Relaxed crystal structures

HgIBr (P213), relaxed in r2SCAN+rVV10:
{"group": "P2_13", "cell": {"a": 7.697}, "sites": [["Hg", "4a", -0.0044, -0.0044, -0.0044], ["I", "4a", 0.1905, 0.1905, 0.1905], ["Br", "4a", 0.8118, 0.8118, 0.8118]]}

HgIBr (P21), relaxed in r2SCAN+rVV10:
{"group": "P2_1", "cell": {"a": 7.711, "b": 7.698, "c": 7.694, "beta": 92.83}, "sites": [["Hg", "2a", 1.0137, 0.9956, 0.7442], ["I", "2a", 0.1981, 0.1956, 0.9531], ["Br", "2a", 0.8283, 0.816, 0.5488], ["Hg", "2a", 0.523, 0.0051, 0.251], ["I", "2a", 0.3172, 0.8147, 0.4294], ["Br", "2a", 0.7046, 0.191, 0.0749]]}

Ag2IBr (Pna21), relaxed in r2SCAN+rVV10:
{"group": "Pna2_1", "cell": {"a": 7.851, "b": 8.915, "c": 7.316}, "sites": [["I", "4a", 0.1005, 0.1213, 0], ["Br", "4a", 0.0828, 0.6288, -0.001], ["Ag", "4a", 0.0917, 0.1262, 0.3846], ["Ag", "4a", 0.0622, 0.6228, 0.3666]]}

Au2IBr (I41md), relaxed in r2SCAN+rVV10:
{"group": "I4_1md", "cell": {"a": 7.156, "c": 9.571}, "sites": [["Au", "8b", 0, 0.2595, 0], ["I", "4a", 0, 0, 0.1826], ["Br", "4a", 0, 0, 0.5697]]}

HgIBr (P21), relaxed in r2SCAN+rVV10:
{"group": "P2_1", "cell": {"a": 8.123, "b": 4.259, "c": 6.183, "beta": 92.46}, "sites": [["Hg", "2a", 0.7399, 0, -0.006], ["I", "2a", 0.8952, 0.3713, 0.2756], ["Br", "2a", 0.5937, 0.6365, 0.7369]]}

HgIBr (P212121), relaxed in r2SCAN+rVV10:
{"group": "P2_12_12_1", "cell": {"a": 7.415, "b": 13.468, "c": 4.26}, "sites": [["Hg", "4a", 0.3879, 0.1305, 0.069], ["I", "4a", 0.5103, 0.9884, 0.4345], ["Br", "4a", 0.2921, 0.2653, 0.709]]}

HgIBr (P212121), relaxed in r2SCAN+rVV10:
{"group": "P2_12_12_1", "cell": {"a": 7.505, "b": 13.477, "c": 4.281}, "sites": [["Hg", "4a", 0.3815, 0.1278, 0.0704], ["Br", "4a", 0.4856, 0.9913, 0.4139], ["I", "4a", 0.2989, 0.2754, 0.6984]]}

HgIBr (Pna21), relaxed in r2SCAN+rVV10:
{"group": "Pna2_1", "cell": {"a": 13.698, "b": 7.529, "c": 4.266}, "sites": [["Hg", "4a", 0.1268, 0.1156, 0], ["Br", "4a", 0.993, 0.2321, 0.3372], ["I", "4a", 0.2709, 0.0504, 0.6076]]}

HgIBr (Pna21), relaxed in r2SCAN+rVV10:
{"group": "Pna2_1", "cell": {"a": 13.628, "b": 7.447, "c": 4.22}, "sites": [["Hg", "4a", 0.13, 0.1199, 0], ["I", "4a", 0.9905, 0.2591, 0.3572], ["Br", "4a", 0.2615, 0.036, 0.6171]]}

HgIBr (P212121), relaxed in r2SCAN:
{"group": "P2_12_12_1", "cell": {"a": 7.714, "b": 13.848, "c": 4.37}, "sites": [["Hg", "4a", 0.3864, 0.1329, 0.0855], ["I", "4a", 0.5057, 0.997, 0.4458], ["Br", "4a", 0.2841, 0.2632, 0.7452]]}
